Relaxed point defects in Cu2HgSiSeS3 (Cm)

Each is one defect in a periodic cell, named by the atoms that it adds and removes. Nearby atoms may have rearranged, and its site needn't be the most stable one. Unless it was free, the lattice is the bulk crystal's, which may come from another functional.

One Cu vacancy (Cu15Hg8S24Se8Si8), relaxed in r2SCAN:
63
Lattice="-7.8429 -7.8246 0.0163 7.8429 -7.8246 -0.0163 -7.7016 0 10.4406" pbc="T T T"
Cu -3.912 -9.886 0.021
Cu 3.927 -5.757 0.011
Cu -3.909 -5.734 0.026
S -1.956 -14.01 1.126
S -5.896 -5.531 1.137
S -5.888 -10.015 1.198
S 1.96 -10.016 1.167
S -1.957 -9.546 1.187
S -1.959 -6.141 1.174
S 1.95 -5.599 1.17
S -1.965 -1.711 1.172
Hg -1.885 -11.862 2.469
Si 1.963 -11.734 2.482
Si -2.013 -7.842 2.5
Hg 1.985 -7.818 2.549
Si 5.819 -7.812 2.465
Hg -5.903 -7.688 2.459
Hg -1.919 -3.918 2.546
Si 1.942 -3.896 2.494
S -3.689 -7.83 3.849
Se -4.104 -11.728 3.937
S 0.291 -11.725 3.856
S 4.182 -7.831 3.87
S 0.285 -3.916 3.873
Se -8.076 -7.836 3.953
Se -0.236 -7.818 3.959
Se -4.12 -3.905 3.976
Cu -3.844 -13.794 5.215
Cu -7.752 -9.895 5.232
Cu 0.073 -9.893 5.215
Cu -3.841 -9.664 5.216
Cu -3.844 -5.995 5.216
Cu -7.765 -5.759 5.201
Cu 0.079 -5.753 5.24
Cu -3.823 -1.844 5.23
S -5.806 -13.964 6.397
S -9.725 -10.02 6.41
S -1.897 -10.005 6.399
S -5.808 -9.556 6.408
S -5.823 -6.137 6.387
S -9.733 -5.601 6.392
S -1.908 -5.59 6.391
S -5.804 -1.716 6.379
Si -1.934 -11.718 7.693
Si 1.984 -7.851 7.7
Si -5.837 -7.842 7.704
Si -1.907 -3.889 7.729
Hg -9.689 -7.807 7.796
Hg -5.788 -3.914 7.775
Hg -5.88 -11.771 7.862
Hg -1.755 -7.77 7.853
S -3.592 -11.732 9.066
S -7.482 -7.845 9.1
Se -4.055 -7.818 9.148
S 0.406 -7.784 9.106
S -3.594 -3.906 9.087
Se -8.057 -11.852 9.249
Se -11.905 -7.819 9.185
Se -8.007 -3.913 9.179
Cu -3.771 -9.886 10.421
Cu -7.701 -9.738 10.395
Cu -7.69 -5.991 10.436
Cu -7.681 -1.82 10.422
